Relaxed structures from a DFT study of the fcc Cu(111) / 12 S atoms per nm² / fcc Cu(111) junction

They can include metastable forms and reference structures, such as a clean host or a free molecule. Learned potentials proposed many of the starting structures, and made any amorphous part.

The stack (Cu114S8), relaxed in r2SCAN under constraints:
122
Lattice="8.7585 0 0 -4.3793 7.5851 0 0 0 36" pbc="T T F"
Cu 2.92 0 6.5
Cu 7.299 0 6.5
Cu 0.73 1.264 6.5
Cu 5.109 1.264 6.5
Cu -1.46 2.528 6.5
Cu 2.92 2.528 6.5
Cu 0.73 3.793 6.5
Cu 5.109 3.793 6.5
Cu -1.46 5.057 6.5
Cu 2.92 5.057 6.5
Cu -3.649 6.321 6.5
Cu 0.73 6.321 6.5
Cu 1.46 0 8.564
Cu 5.839 0 8.564
Cu -0.73 1.264 8.564
Cu 3.649 1.264 8.564
Cu 1.46 2.528 8.564
Cu 5.839 2.528 8.564
Cu -0.73 3.793 8.564
Cu 3.649 3.793 8.564
Cu -2.92 5.057 8.564
Cu 1.46 5.057 8.564
Cu -0.73 6.321 8.564
Cu 3.649 6.321 8.564
Cu 2.195 1.264 10.626
Cu 6.569 1.263 10.64
Cu 0.007 2.531 10.61
Cu 4.387 2.525 10.61
Cu -2.184 3.792 10.602
Cu 2.197 3.795 10.617
Cu 0.008 5.054 10.638
Cu 4.385 5.059 10.639
Cu -2.187 6.32 10.61
Cu 2.196 6.321 10.61
Cu -4.376 7.584 10.617
Cu 0.008 7.583 10.617
Cu 0.738 1.268 12.675
Cu 5.105 1.259 12.71
Cu -1.443 2.549 12.673
Cu 2.937 2.53 12.675
Cu 0.753 3.78 12.707
Cu 5.136 3.777 12.673
Cu -1.468 5.05 12.673
Cu 2.924 5.067 12.694
Cu -3.634 6.336 12.707
Cu 0.755 6.322 12.693
Cu -1.45 7.579 12.674
Cu 2.926 7.571 12.693
Cu -0.701 1.3 14.669
Cu 3.676 3.755 14.673
Cu -2.902 5.048 14.746
Cu -0.766 6.321 14.672
Cu 1.453 0.004 14.759
Cu 3.657 1.25 14.757
Cu 1.475 2.535 14.762
Cu 5.847 2.54 14.754
Cu -0.735 3.786 14.752
Cu 1.526 5.035 14.771
Cu 3.645 6.382 14.778
Cu 1.419 7.544 14.777
S 6.603 1.226 16.494
S 4.351 5.05 16.493
S 0.031 5.099 16.492
S 2.203 1.266 16.656
Cu 0.018 0.794 16.964
Cu 2.884 3.393 16.973
Cu -0.673 7.198 16.968
Cu -0.006 4.259 18.647
Cu 5.893 1.665 18.653
Cu 5.081 5.457 18.651
S -2.187 3.795 18.961
S 4.43 0.004 19.127
S 2.165 3.835 19.126
S 4.361 7.549 19.123
Cu 7.232 0.028 20.84
Cu 2.959 5.104 20.848
Cu 0.733 6.262 20.849
Cu 2.901 0.012 20.862
Cu 0.734 1.278 20.865
Cu 5.08 1.308 20.946
Cu 2.911 2.519 20.867
Cu 7.28 2.526 20.859
Cu 0.701 3.763 20.946
Cu 5.098 3.812 20.857
Cu -1.458 5.059 20.856
Cu -3.617 6.326 20.947
Cu 1.477 0.012 22.941
Cu 3.633 1.283 22.942
Cu 8.015 1.282 22.91
Cu 1.452 2.515 22.942
Cu 5.83 2.532 22.941
Cu -0.728 3.795 22.939
Cu 3.663 3.801 22.91
Cu -2.921 5.068 22.941
Cu 1.462 5.074 22.928
Cu -0.738 6.312 22.91
Cu 3.633 6.325 22.927
Cu 1.466 7.58 22.925
Cu 0.005 0.006 24.989
Cu 4.384 0.006 24.989
Cu 2.195 1.27 24.989
Cu 6.574 1.27 24.989
Cu 0.005 2.534 24.989
Cu 4.384 2.534 24.989
Cu -2.185 3.799 24.989
Cu 2.195 3.799 24.989
Cu 0.005 5.063 24.989
Cu 4.384 5.063 24.989
Cu -2.185 6.327 24.989
Cu 2.195 6.327 24.989
Cu 2.925 0.006 27.053
Cu 7.304 0.006 27.053
Cu 0.735 1.27 27.053
Cu 5.114 1.27 27.053
Cu -1.455 2.534 27.053
Cu 2.925 2.534 27.053
Cu 0.735 3.799 27.053
Cu 5.114 3.799 27.053
Cu -1.455 5.063 27.053
Cu 2.925 5.063 27.053
Cu -3.644 6.327 27.053
Cu 0.735 6.327 27.053

The stack (Cu127S8), relaxed in r2SCAN under constraints:
135
Lattice="8.7585 0 0 -4.3793 7.5851 0 0 0 36" pbc="T T F"
Cu 2.92 0 6.5
Cu 7.299 0 6.5
Cu 0.73 1.264 6.5
Cu 5.109 1.264 6.5
Cu -1.46 2.528 6.5
Cu 2.92 2.528 6.5
Cu 0.73 3.793 6.5
Cu 5.109 3.793 6.5
Cu -1.46 5.057 6.5
Cu 2.92 5.057 6.5
Cu -3.649 6.321 6.5
Cu 0.73 6.321 6.5
Cu 1.46 0 8.564
Cu 5.839 0 8.564
Cu -0.73 1.264 8.564
Cu 3.649 1.264 8.564
Cu 1.46 2.528 8.564
Cu 5.839 2.528 8.564
Cu -0.73 3.793 8.564
Cu 3.649 3.793 8.564
Cu -2.92 5.057 8.564
Cu 1.46 5.057 8.564
Cu -0.73 6.321 8.564
Cu 3.649 6.321 8.564
Cu 4.391 0.002 10.632
Cu 2.198 1.269 10.605
Cu 6.582 1.262 10.61
Cu 0.009 2.528 10.616
Cu 4.389 2.531 10.619
Cu -2.186 3.788 10.638
Cu 2.198 3.8 10.637
Cu 0.008 5.058 10.609
Cu 4.391 5.056 10.622
Cu -2.182 6.319 10.613
Cu 2.204 6.321 10.615
Cu -4.366 7.583 10.644
Cu 2.919 0.002 12.665
Cu 0.759 1.268 12.698
Cu 5.147 1.282 12.68
Cu -1.441 2.52 12.692
Cu 2.932 2.536 12.678
Cu 0.735 3.792 12.688
Cu 5.111 3.797 12.714
Cu -1.441 5.054 12.679
Cu 2.954 5.077 12.704
Cu -3.622 6.311 12.711
Cu 0.762 6.313 12.676
Cu 2.928 7.583 12.694
Cu 3.666 1.288 14.655
Cu 7.998 1.274 14.714
Cu 1.466 2.489 14.747
Cu -0.683 3.796 14.74
Cu 1.491 5.079 14.723
Cu -0.698 6.3 14.67
Cu 5.86 0.003 14.751
Cu 5.829 2.546 14.78
Cu 3.671 3.806 14.777
Cu -2.909 5.069 14.775
Cu 3.658 6.324 14.785
Cu -2.852 7.557 14.78
S 0.064 0.09 16.527
S 4.339 0.062 16.552
S -2.064 3.785 16.617
S 2.022 3.821 16.589
Cu 3.484 2.17 16.919
Cu -0.034 2.415 16.855
Cu -1.565 5.973 16.958
Cu 5.157 0.406 18.739
Cu 4.463 6.839 18.701
Cu 6.544 2.975 18.815
Cu 1.386 4.366 18.777
S 4.358 2.497 19.098
S 2.285 6.385 19.064
S 0.025 2.587 19.212
S -2.146 6.375 19.185
Cu 3.025 0.035 20.943
Cu -1.393 5.036 20.946
Cu 7.383 -0.001 20.989
Cu 0.809 1.236 20.969
Cu 5.201 1.27 21.039
Cu 2.974 2.547 20.99
Cu 5.186 3.805 20.986
Cu 2.983 5.05 20.973
Cu -3.602 6.302 21.031
Cu 0.796 6.324 20.96
Cu -1.405 2.522 21.093
Cu 0.801 3.815 21.082
Cu 1.537 0.009 23.036
Cu 3.706 1.253 23.044
Cu 3.709 3.81 23.035
Cu -2.85 5.043 23.05
Cu -0.644 6.321 23.009
Cu 5.908 0.009 23.052
Cu -0.658 1.243 23.06
Cu 1.54 2.519 23.053
Cu 5.906 2.532 23.082
Cu -0.671 3.817 23.084
Cu 1.529 5.066 23.065
Cu 3.731 6.319 23.057
Cu 4.458 0 25.119
Cu 2.269 1.263 25.128
Cu 6.651 1.265 25.135
Cu 0.082 2.528 25.11
Cu 4.45 2.531 25.106
Cu -2.113 3.795 25.138
Cu 2.268 3.794 25.124
Cu 0.081 5.066 25.133
Cu 4.46 5.055 25.127
Cu -2.101 6.321 25.093
Cu 2.274 6.326 25.109
Cu -4.291 7.583 25.127
Cu 3.008 0.001 27.178
Cu 7.388 0.001 27.178
Cu 0.819 1.266 27.178
Cu 5.198 1.266 27.178
Cu -1.371 2.53 27.178
Cu 3.008 2.53 27.178
Cu 0.819 3.794 27.178
Cu 5.198 3.794 27.178
Cu -1.371 5.058 27.178
Cu 3.008 5.058 27.178
Cu -3.56 6.322 27.178
Cu 0.819 6.322 27.178
Cu 1.549 0.001 29.242
Cu 5.928 0.001 29.242
Cu -0.641 1.266 29.242
Cu 3.738 1.266 29.242
Cu 1.549 2.53 29.242
Cu 5.928 2.53 29.242
Cu -0.641 3.794 29.242
Cu 3.738 3.794 29.242
Cu -2.831 5.058 29.242
Cu 1.549 5.058 29.242
Cu -0.641 6.322 29.242
Cu 3.738 6.322 29.242

The stack (Cu115S8), relaxed in r2SCAN under constraints:
123
Lattice="8.7585 0 0 -4.3793 7.5851 0 0 0 36" pbc="T T F"
Cu 2.92 0 6.5
Cu 7.299 0 6.5
Cu 0.73 1.264 6.5
Cu 5.109 1.264 6.5
Cu -1.46 2.528 6.5
Cu 2.92 2.528 6.5
Cu 0.73 3.793 6.5
Cu 5.109 3.793 6.5
Cu -1.46 5.057 6.5
Cu 2.92 5.057 6.5
Cu -3.649 6.321 6.5
Cu 0.73 6.321 6.5
Cu 1.46 0 8.564
Cu 5.839 0 8.564
Cu -0.73 1.264 8.564
Cu 3.649 1.264 8.564
Cu 1.46 2.528 8.564
Cu 5.839 2.528 8.564
Cu -0.73 3.793 8.564
Cu 3.649 3.793 8.564
Cu -2.92 5.057 8.564
Cu 1.46 5.057 8.564
Cu -0.73 6.321 8.564
Cu 3.649 6.321 8.564
Cu 0.015 0 10.633
Cu 4.384 0.002 10.631
Cu 2.196 1.267 10.618
Cu 6.575 1.267 10.61
Cu 0.004 2.528 10.619
Cu 4.381 2.534 10.614
Cu 2.188 3.792 10.641
Cu 6.568 3.788 10.645
Cu 0 5.05 10.611
Cu 4.385 5.055 10.62
Cu -2.182 6.319 10.614
Cu 2.197 6.319 10.601
Cu 2.921 0.007 12.684
Cu 7.312 0.001 12.653
Cu 0.745 1.277 12.698
Cu 5.121 1.291 12.677
Cu -1.438 2.511 12.706
Cu 2.94 2.523 12.7
Cu 0.727 3.795 12.708
Cu 5.111 3.795 12.716
Cu -1.457 5.052 12.696
Cu 2.923 5.057 12.691
Cu -3.624 6.299 12.696
Cu 0.749 6.293 12.662
Cu 5.85 0.005 14.63
Cu 1.475 0.01 14.723
Cu 1.465 2.504 14.739
Cu -0.747 6.321 14.679
Cu 3.617 6.322 14.685
Cu 3.651 1.276 14.765
Cu 8.03 1.26 14.782
Cu 5.86 2.507 14.766
Cu -0.695 3.777 14.76
Cu 3.693 3.786 14.757
Cu 1.433 5.078 14.81
Cu 5.817 5.087 14.82
S 2.233 3.743 16.531
S -2.174 3.786 16.573
S -4.235 7.499 16.627
S 0.063 7.528 16.563
Cu 6.683 0.198 16.908
Cu -0.561 5.317 16.914
Cu 3.773 5.357 16.937
Cu 0.093 0.825 18.793
Cu 5.966 3.315 18.776
Cu -0.535 7.238 18.818
Cu 2.259 3.822 18.863
S 6.631 1.183 19.087
S 0.175 5.046 19.144
S 2.275 1.317 19.191
S 4.418 4.944 19.172
Cu -1.419 5.055 20.925
Cu 7.372 0.006 20.997
Cu 5.148 1.256 20.968
Cu -1.393 2.546 20.971
Cu 2.98 2.556 21.03
Cu 0.787 3.785 21.031
Cu 2.955 5.067 21.017
Cu -3.602 6.338 20.95
Cu 0.786 6.358 20.98
Cu 0.78 1.276 21.085
Cu 5.177 3.765 21.068
Cu -1.425 7.58 21.064
Cu -0.684 3.787 23.042
Cu -2.838 5.074 23.039
Cu 3.705 6.34 23.044
Cu 1.512 7.577 23.042
Cu -0.67 1.276 23.069
Cu 3.73 1.274 23.06
Cu 5.897 2.529 23.059
Cu 1.516 2.551 23.085
Cu 3.708 3.794 23.079
Cu 1.529 5.072 23.057
Cu -0.673 6.322 23.053
Cu -2.87 7.57 23.08
Cu 0.068 0.007 25.12
Cu 4.447 0.007 25.12
Cu 2.258 1.271 25.12
Cu 6.637 1.271 25.12
Cu 0.068 2.536 25.12
Cu 4.447 2.536 25.12
Cu -2.121 3.8 25.12
Cu 2.258 3.8 25.12
Cu 0.068 5.064 25.12
Cu 4.447 5.064 25.12
Cu -2.121 6.328 25.12
Cu 2.258 6.328 25.12
Cu 2.988 0.007 27.184
Cu 7.367 0.007 27.184
Cu 0.798 1.271 27.184
Cu 5.177 1.271 27.184
Cu -1.392 2.536 27.184
Cu 2.988 2.536 27.184
Cu 0.798 3.8 27.184
Cu 5.177 3.8 27.184
Cu -1.392 5.064 27.184
Cu 2.988 5.064 27.184
Cu -3.581 6.328 27.184
Cu 0.798 6.328 27.184

The stack (Cu126S8), relaxed in r2SCAN under constraints:
134
Lattice="8.7585 0 0 -4.3793 7.5851 0 0 0 36" pbc="T T F"
Cu 2.92 0 6.5
Cu 7.299 0 6.5
Cu 0.73 1.264 6.5
Cu 5.109 1.264 6.5
Cu -1.46 2.528 6.5
Cu 2.92 2.528 6.5
Cu 0.73 3.793 6.5
Cu 5.109 3.793 6.5
Cu -1.46 5.057 6.5
Cu 2.92 5.057 6.5
Cu -3.649 6.321 6.5
Cu 0.73 6.321 6.5
Cu 1.46 0 8.564
Cu 5.839 0 8.564
Cu -0.73 1.264 8.564
Cu 3.649 1.264 8.564
Cu 1.46 2.528 8.564
Cu 5.839 2.528 8.564
Cu -0.73 3.793 8.564
Cu 3.649 3.793 8.564
Cu -2.92 5.057 8.564
Cu 1.46 5.057 8.564
Cu -0.73 6.321 8.564
Cu 3.649 6.321 8.564
Cu 4.386 0.005 10.63
Cu 2.195 1.269 10.61
Cu 6.576 1.26 10.615
Cu 0.003 2.527 10.605
Cu 4.389 2.532 10.623
Cu -2.185 3.794 10.642
Cu 2.201 3.792 10.629
Cu 0.004 5.06 10.601
Cu 4.391 5.054 10.614
Cu -2.187 6.324 10.609
Cu 2.199 6.324 10.616
Cu -4.379 7.584 10.642
Cu 0.735 3.792 12.65
Cu 2.928 0.002 12.67
Cu 7.302 0.004 12.72
Cu 0.742 1.283 12.679
Cu 5.131 1.276 12.693
Cu -1.445 2.508 12.685
Cu 2.938 2.518 12.698
Cu 5.119 3.798 12.716
Cu -1.444 5.087 12.686
Cu 2.949 5.071 12.675
Cu -3.635 6.303 12.693
Cu 0.74 6.32 12.674
Cu 1.491 0.024 14.667
Cu 3.648 1.279 14.736
Cu 1.459 2.525 14.748
Cu -0.701 3.812 14.656
Cu 3.667 3.788 14.738
Cu 1.46 5.061 14.66
Cu -0.719 1.294 14.799
Cu 5.826 2.494 14.756
Cu -2.912 5.087 14.797
Cu -0.724 6.317 14.787
Cu 3.635 6.293 14.77
Cu 1.479 7.577 14.75
S -2.135 3.713 16.498
S -4.322 7.517 16.519
S 4.388 0.104 16.582
S 2.239 3.864 16.597
Cu 0.068 3.316 16.936
Cu 1.315 5.933 16.928
Cu -2.126 7.099 16.94
Cu 8.141 0.306 18.711
Cu 5.977 4.136 18.683
Cu 3.178 4.157 18.742
S 4.514 2.421 19.091
S -0.026 2.454 19.089
S 2.23 6.226 19.088
S -2.182 6.275 19.102
Cu 7.215 2.485 20.826
Cu 5.037 6.285 20.835
Cu 0.717 1.185 20.881
Cu 5.067 1.19 20.935
Cu 2.877 2.474 20.864
Cu 0.712 3.73 20.886
Cu 5.05 3.766 20.937
Cu -1.468 4.978 20.881
Cu 0.684 6.261 20.888
Cu -1.476 7.534 20.9
Cu 2.871 4.995 21.003
Cu 2.867 7.556 20.973
Cu 3.593 1.196 22.949
Cu 7.982 1.223 22.95
Cu 1.436 2.47 22.937
Cu -0.783 3.747 22.93
Cu 5.788 5.006 22.939
Cu -0.764 6.261 22.945
Cu -2.973 7.542 22.938
Cu 5.819 2.477 22.954
Cu 3.605 3.736 22.986
Cu 1.396 4.985 22.97
Cu 3.634 6.272 22.975
Cu 1.405 7.535 22.968
Cu 2.15 1.213 25.025
Cu 6.533 1.21 25.03
Cu -0.036 2.483 24.999
Cu 4.346 2.468 25.008
Cu 2.15 3.737 25.032
Cu 6.531 3.743 25.023
Cu -0.044 5.004 25.028
Cu 4.345 5.004 25.038
Cu -2.231 6.272 25
Cu 2.152 6.266 25.011
Cu -0.041 7.53 25.026
Cu 4.342 7.539 25.028
Cu 0.699 1.213 27.076
Cu 5.079 1.213 27.076
Cu 2.889 2.477 27.076
Cu 7.268 2.477 27.076
Cu 0.699 3.741 27.076
Cu 5.079 3.741 27.076
Cu -1.49 5.006 27.076
Cu 2.889 5.006 27.076
Cu 0.699 6.27 27.076
Cu 5.079 6.27 27.076
Cu -1.49 7.534 27.076
Cu 2.889 7.534 27.076
Cu 3.619 1.213 29.141
Cu 7.998 1.213 29.141
Cu 1.429 2.477 29.141
Cu 5.808 2.477 29.141
Cu -0.76 3.741 29.141
Cu 3.619 3.741 29.141
Cu 1.429 5.006 29.141
Cu 5.808 5.006 29.141
Cu -0.76 6.27 29.141
Cu 3.619 6.27 29.141
Cu -2.95 7.534 29.141
Cu 1.429 7.534 29.141

The stack (Cu115S8), relaxed in r2SCAN under constraints:
123
Lattice="8.7585 0 0 -4.3793 7.5851 0 0 0 36" pbc="T T F"
Cu 2.92 0 6.5
Cu 7.299 0 6.5
Cu 0.73 1.264 6.5
Cu 5.109 1.264 6.5
Cu -1.46 2.528 6.5
Cu 2.92 2.528 6.5
Cu 0.73 3.793 6.5
Cu 5.109 3.793 6.5
Cu -1.46 5.057 6.5
Cu 2.92 5.057 6.5
Cu -3.649 6.321 6.5
Cu 0.73 6.321 6.5
Cu 1.46 0 8.564
Cu 5.839 0 8.564
Cu -0.73 1.264 8.564
Cu 3.649 1.264 8.564
Cu 1.46 2.528 8.564
Cu 5.839 2.528 8.564
Cu -0.73 3.793 8.564
Cu 3.649 3.793 8.564
Cu -2.92 5.057 8.564
Cu 1.46 5.057 8.564
Cu -0.73 6.321 8.564
Cu 3.649 6.321 8.564
Cu 4.381 0.001 10.635
Cu 2.198 1.262 10.629
Cu 6.574 1.269 10.607
Cu 0.008 2.521 10.614
Cu 4.384 2.533 10.613
Cu -2.182 3.796 10.646
Cu 2.195 3.784 10.633
Cu 0.004 5.051 10.616
Cu 4.392 5.058 10.61
Cu -2.176 6.319 10.621
Cu 2.195 6.321 10.598
Cu -4.367 7.583 10.637
Cu 7.297 0.005 12.661
Cu 0.749 1.267 12.71
Cu 5.121 1.272 12.676
Cu -1.436 2.525 12.692
Cu 2.946 2.517 12.708
Cu 0.729 3.781 12.685
Cu 5.109 3.797 12.7
Cu -1.439 5.065 12.724
Cu 2.941 5.057 12.652
Cu -3.612 6.304 12.69
Cu 0.743 6.313 12.669
Cu -1.461 7.577 12.716
Cu -0.729 1.285 14.741
Cu 1.48 2.51 14.745
Cu 5.806 2.498 14.706
Cu 1.485 5.072 14.668
Cu 3.659 6.312 14.65
Cu 1.489 7.57 14.706
Cu 3.633 1.255 14.754
Cu -0.661 3.809 14.777
Cu 3.667 3.797 14.77
Cu 5.832 5.06 14.806
Cu -0.724 6.312 14.787
Cu -2.906 7.579 14.787
S 6.621 3.657 16.492
S 4.452 0.071 16.612
S 2.141 3.766 16.62
S 4.316 7.58 16.581
Cu 6.511 1.279 16.834
Cu 3.63 5.443 16.937
Cu 0.666 5.487 16.947
Cu -0.027 0.835 18.767
Cu 2.983 3.356 18.79
Cu -2.193 3.852 18.829
Cu -0.692 7.115 18.78
S -0.097 4.956 19.13
S 4.506 5.002 19.106
S 2.195 1.235 19.182
S 6.571 1.37 19.175
Cu 5.085 1.208 20.991
Cu -1.434 2.55 21.004
Cu 5.098 3.728 21
Cu 0.759 3.78 20.985
Cu 2.913 5.028 20.958
Cu -1.508 5.06 21.013
Cu 0.721 6.303 20.965
Cu 5.075 6.324 20.979
Cu 2.917 7.556 20.967
Cu 0.714 1.252 21.072
Cu 2.919 2.504 21.081
Cu -1.476 7.552 21.072
Cu 5.829 2.512 23.049
Cu 1.48 5.038 23.036
Cu 5.844 5.038 23.046
Cu 3.635 6.312 23.038
Cu 1.453 7.544 23.04
Cu 3.669 1.239 23.079
Cu 8.021 1.245 23.064
Cu 1.446 2.525 23.079
Cu -0.731 3.763 23.05
Cu 3.653 3.771 23.067
Cu -0.731 6.296 23.069
Cu -2.935 7.543 23.076
Cu 2.197 1.24 25.118
Cu 6.576 1.24 25.118
Cu 0.008 2.504 25.118
Cu 4.387 2.504 25.118
Cu 2.197 3.768 25.118
Cu 6.576 3.768 25.118
Cu 0.008 5.033 25.118
Cu 4.387 5.033 25.118
Cu -2.182 6.297 25.118
Cu 2.197 6.297 25.118
Cu 0.008 7.561 25.118
Cu 4.387 7.561 25.118
Cu 0.737 1.24 27.183
Cu 5.117 1.24 27.183
Cu 2.927 2.504 27.183
Cu 7.306 2.504 27.183
Cu 0.737 3.768 27.183
Cu 5.117 3.768 27.183
Cu -1.452 5.033 27.183
Cu 2.927 5.033 27.183
Cu 0.737 6.297 27.183
Cu 5.117 6.297 27.183
Cu -1.452 7.561 27.183
Cu 2.927 7.561 27.183

The stack (Cu126S8), relaxed in r2SCAN under constraints:
134
Lattice="8.7585 0 0 -4.3793 7.5851 0 0 0 36" pbc="T T F"
Cu 2.92 0 6.5
Cu 7.299 0 6.5
Cu 0.73 1.264 6.5
Cu 5.109 1.264 6.5
Cu -1.46 2.528 6.5
Cu 2.92 2.528 6.5
Cu 0.73 3.793 6.5
Cu 5.109 3.793 6.5
Cu -1.46 5.057 6.5
Cu 2.92 5.057 6.5
Cu -3.649 6.321 6.5
Cu 0.73 6.321 6.5
Cu 1.46 0 8.564
Cu 5.839 0 8.564
Cu -0.73 1.264 8.564
Cu 3.649 1.264 8.564
Cu 1.46 2.528 8.564
Cu 5.839 2.528 8.564
Cu -0.73 3.793 8.564
Cu 3.649 3.793 8.564
Cu -2.92 5.057 8.564
Cu 1.46 5.057 8.564
Cu -0.73 6.321 8.564
Cu 3.649 6.321 8.564
Cu 0.002 0 10.624
Cu 2.193 1.265 10.614
Cu 6.578 1.267 10.614
Cu 0.004 2.53 10.63
Cu 4.375 2.526 10.626
Cu -2.184 3.788 10.61
Cu 2.192 3.79 10.618
Cu 0.005 5.056 10.629
Cu 4.377 5.054 10.612
Cu -2.184 6.313 10.624
Cu 2.197 6.324 10.632
Cu 0.003 7.583 10.612
Cu 2.923 0.003 12.685
Cu 7.305 0.022 12.716
Cu 5.126 1.249 12.662
Cu 0.739 1.26 12.684
Cu -1.43 2.533 12.697
Cu 2.926 2.526 12.699
Cu 0.742 3.8 12.702
Cu 5.121 3.799 12.664
Cu -1.45 5.026 12.705
Cu 2.926 5.039 12.701
Cu -3.639 6.308 12.658
Cu 0.747 6.328 12.674
Cu 1.461 0.014 14.717
Cu 3.637 1.218 14.729
Cu 1.477 2.524 14.723
Cu 5.87 2.529 14.655
Cu -0.746 6.31 14.68
Cu 3.649 6.318 14.685
Cu 5.851 0.004 14.811
Cu 7.999 1.257 14.811
Cu 3.65 3.81 14.768
Cu -2.9 5.039 14.766
Cu 1.491 5.038 14.761
Cu -0.743 3.797 14.861
S 4.428 2.455 16.445
S 0.578 6.191 16.497
S 5.038 6.406 16.503
S 0.246 2.417 16.631
Cu 6.67 2.285 16.989
Cu -1.592 5.695 17.039
Cu 2.811 6.267 17.051
Cu 0.531 0.616 18.315
Cu 3.129 2.371 18.363
Cu 0.349 4.084 18.357
S 6.995 0.496 18.624
S 2.569 4.51 18.63
S 2.771 0.188 18.726
S -1.958 4.089 18.683
Cu 3.645 6.356 20.449
Cu 5.832 0.064 20.532
Cu -0.701 1.316 20.506
Cu 1.451 2.558 20.501
Cu 5.843 2.583 20.476
Cu 3.657 3.828 20.525
Cu -2.929 5.098 20.523
Cu 1.427 5.114 20.53
Cu -0.718 6.381 20.504
Cu 1.431 0.018 20.579
Cu 3.668 1.327 20.568
Cu -0.713 3.839 20.585
Cu 4.369 5.12 22.547
Cu -0.017 0.035 22.57
Cu 4.383 0.043 22.58
Cu 2.177 1.313 22.608
Cu 6.561 1.326 22.572
Cu -0.003 2.562 22.565
Cu 4.378 2.583 22.555
Cu -2.199 3.839 22.597
Cu 2.179 3.831 22.591
Cu -0.003 5.118 22.575
Cu -2.2 6.356 22.595
Cu 2.176 6.369 22.57
Cu 2.926 0.044 24.642
Cu 7.298 0.048 24.633
Cu 5.11 1.313 24.643
Cu -1.457 2.574 24.645
Cu 2.925 2.575 24.65
Cu 0.73 3.836 24.642
Cu 5.106 3.845 24.637
Cu -1.454 5.102 24.648
Cu 2.922 5.105 24.633
Cu 0.727 1.307 24.651
Cu -3.651 6.367 24.653
Cu 0.733 6.367 24.656
Cu 1.463 0.045 26.701
Cu 5.843 0.045 26.701
Cu -0.726 1.309 26.701
Cu 3.653 1.309 26.701
Cu 1.463 2.574 26.701
Cu 5.843 2.574 26.701
Cu -0.726 3.838 26.701
Cu 3.653 3.838 26.701
Cu -2.916 5.102 26.701
Cu 1.463 5.102 26.701
Cu -0.726 6.366 26.701
Cu 3.653 6.366 26.701
Cu 0.004 0.045 28.765
Cu 4.383 0.045 28.765
Cu 2.193 1.309 28.765
Cu 6.573 1.309 28.765
Cu 0.004 2.574 28.765
Cu 4.383 2.574 28.765
Cu -2.186 3.838 28.765
Cu 2.193 3.838 28.765
Cu 0.004 5.102 28.765
Cu 4.383 5.102 28.765
Cu -2.186 6.366 28.765
Cu 2.193 6.366 28.765

The stack (Cu114S8), relaxed in r2SCAN under constraints:
122
Lattice="8.7585 0 0 -4.3793 7.5851 0 0 0 36" pbc="T T F"
Cu 2.92 0 6.5
Cu 7.299 0 6.5
Cu 0.73 1.264 6.5
Cu 5.109 1.264 6.5
Cu -1.46 2.528 6.5
Cu 2.92 2.528 6.5
Cu 0.73 3.793 6.5
Cu 5.109 3.793 6.5
Cu -1.46 5.057 6.5
Cu 2.92 5.057 6.5
Cu -3.649 6.321 6.5
Cu 0.73 6.321 6.5
Cu 1.46 0 8.564
Cu 5.839 0 8.564
Cu -0.73 1.264 8.564
Cu 3.649 1.264 8.564
Cu 1.46 2.528 8.564
Cu 5.839 2.528 8.564
Cu -0.73 3.793 8.564
Cu 3.649 3.793 8.564
Cu -2.92 5.057 8.564
Cu 1.46 5.057 8.564
Cu -0.73 6.321 8.564
Cu 3.649 6.321 8.564
Cu 0.002 0.001 10.627
Cu 4.376 0.003 10.611
Cu 2.19 1.267 10.616
Cu 6.573 1.269 10.609
Cu 0.002 2.527 10.628
Cu 4.373 2.531 10.625
Cu -2.183 3.79 10.612
Cu 2.191 3.792 10.612
Cu 0.001 5.058 10.623
Cu 4.379 5.059 10.61
Cu -2.184 6.318 10.63
Cu 2.194 6.329 10.624
Cu 2.921 0.018 12.695
Cu 7.304 0.032 12.704
Cu 0.738 1.259 12.696
Cu 5.118 1.257 12.66
Cu -1.433 2.526 12.692
Cu 2.923 2.532 12.694
Cu 0.736 3.799 12.681
Cu 5.121 3.809 12.658
Cu -1.458 5.035 12.712
Cu 2.92 5.053 12.683
Cu -3.638 6.314 12.67
Cu 0.737 6.335 12.657
Cu 5.866 2.53 14.647
Cu 1.474 2.534 14.717
Cu 3.634 3.839 14.727
Cu 1.458 5.043 14.714
Cu -0.739 6.325 14.68
Cu 3.627 6.332 14.677
Cu 1.482 0.021 14.75
Cu 5.853 0.018 14.769
Cu 3.644 1.245 14.757
Cu -0.762 3.801 14.811
Cu -2.912 5.054 14.802
Cu 8.01 1.261 14.853
S 4.422 2.588 16.435
S 0.641 6.228 16.495
S 4.957 6.454 16.491
S 0.241 2.618 16.625
Cu 6.665 2.729 16.979
Cu -1.577 6.321 17.058
Cu 2.781 6.864 17.056
Cu 0.344 0.925 18.334
Cu 0.485 4.429 18.302
Cu 3.144 2.662 18.355
S 2.571 0.519 18.627
S -1.809 4.518 18.613
S 6.796 0.934 18.663
S 2.726 4.845 18.701
Cu 5.816 2.501 20.444
Cu -0.76 6.316 20.423
Cu 3.636 1.258 20.513
Cu 1.425 2.52 20.473
Cu -0.726 3.765 20.494
Cu 3.646 3.753 20.544
Cu 5.802 5.021 20.512
Cu 3.632 6.286 20.46
Cu -2.982 7.548 20.515
Cu 1.419 7.568 20.505
Cu 8.023 1.246 20.557
Cu 1.401 5.064 20.552
Cu -0.023 2.518 22.537
Cu 4.361 2.503 22.532
Cu 6.54 3.757 22.548
Cu -0.039 5.052 22.546
Cu -2.223 6.299 22.546
Cu -0.032 7.549 22.531
Cu 4.352 7.546 22.546
Cu 6.538 1.248 22.567
Cu 2.157 1.252 22.567
Cu 2.156 3.767 22.575
Cu 4.358 5.043 22.552
Cu 2.159 6.31 22.56
Cu 0.715 1.245 24.606
Cu 5.094 1.245 24.606
Cu 2.904 2.509 24.606
Cu 7.283 2.509 24.606
Cu 0.715 3.774 24.606
Cu 5.094 3.774 24.606
Cu -1.475 5.038 24.606
Cu 2.904 5.038 24.606
Cu 0.715 6.302 24.606
Cu 5.094 6.302 24.606
Cu -1.475 7.566 24.606
Cu 2.904 7.566 24.606
Cu 3.634 1.245 26.671
Cu 8.013 1.245 26.671
Cu 1.444 2.509 26.671
Cu 5.824 2.509 26.671
Cu -0.745 3.774 26.671
Cu 3.634 3.774 26.671
Cu 1.444 5.038 26.671
Cu 5.824 5.038 26.671
Cu -0.745 6.302 26.671
Cu 3.634 6.302 26.671
Cu -2.935 7.566 26.671
Cu 1.444 7.566 26.671
